Relaxed structures: Be2LuN2Cl

In Be2LuN2Cl, every Lu atom was replaced by Ga, Y, In or La. Each began in the structure of Be2LuN2Cl, and the atoms and the lattice relaxed within its symmetry.

Be2LuN2Cl (P-6m2), relaxed in MS2 (GPAW):
{"group": "P-6m2", "cell": {"a": 3.06, "c": 8.298}, "sites": [["Be", "2g", 0, 0, 0.2403], ["Cl", "1a", 0, 0, 0], ["Lu", "1f", "2/3", "1/3", 0.5], ["N", "2h", "1/3", "2/3", 0.3208]]}

Be2GaN2Cl (P-6m2), unstable to distortion according to a learned potential, relaxed in MS2 (GPAW):
{"group": "P-6m2", "cell": {"a": 2.926, "c": 8.058}, "sites": [["Be", "2g", 0, 0, 0.2475], ["Cl", "1a", 0, 0, 0], ["Ga", "1f", "2/3", "1/3", 0.5], ["N", "2h", "1/3", "2/3", 0.3296]]}

Be2YN2Cl (P-6m2), relaxed in MS2 (GPAW):
{"group": "P-6m2", "cell": {"a": 3.106, "c": 8.393}, "sites": [["Be", "2g", 0, 0, 0.2375], ["Cl", "1a", 0, 0, 0], ["N", "2h", "1/3", "2/3", 0.3176], ["Y", "1f", "2/3", "1/3", 0.5]]}

Be2InN2Cl (P-6m2), unstable to distortion according to a learned potential, relaxed in MS2 (GPAW):
{"group": "P-6m2", "cell": {"a": 3.033, "c": 8.339}, "sites": [["Be", "2g", 0, 0, 0.2396], ["Cl", "1a", 0, 0, 0], ["In", "1f", "2/3", "1/3", 0.5], ["N", "2h", "1/3", "2/3", 0.3151]]}

Be2LaN2Cl (P-6m2), unstable to distortion according to a learned potential, relaxed in MS2 (GPAW):
{"group": "P-6m2", "cell": {"a": 3.188, "c": 8.641}, "sites": [["Be", "2g", 0, 0, 0.2307], ["Cl", "1a", 0, 0, 0], ["La", "1f", "2/3", "1/3", 0.5], ["N", "2h", "1/3", "2/3", 0.3062]]}

Be2GaN2Cl (P-6m2), held on the lattice of Be2LuN2Cl, relaxed in PBE (VASP):
{"group": "P-6m2", "cell": {"a": 3.09, "c": 8.352}, "sites": [["Be", "2g", 0, 0, 0.2489], ["Cl", "1a", 0, 0, 0], ["Ga", "1f", "2/3", "1/3", 0.5], ["N", "2h", "1/3", "2/3", 0.3299]]}

Be2GaN2Cl (P-6m2), held on the lattice of Be2LuN2Cl, relaxed in MS2 (GPAW):
{"group": "P-6m2", "cell": {"a": 3.06, "c": 8.298}, "sites": [["Be", "2g", 0, 0, 0.2493], ["Cl", "1a", 0, 0, 0], ["Ga", "1f", "2/3", "1/3", 0.5], ["N", "2h", "1/3", "2/3", 0.3311]]}
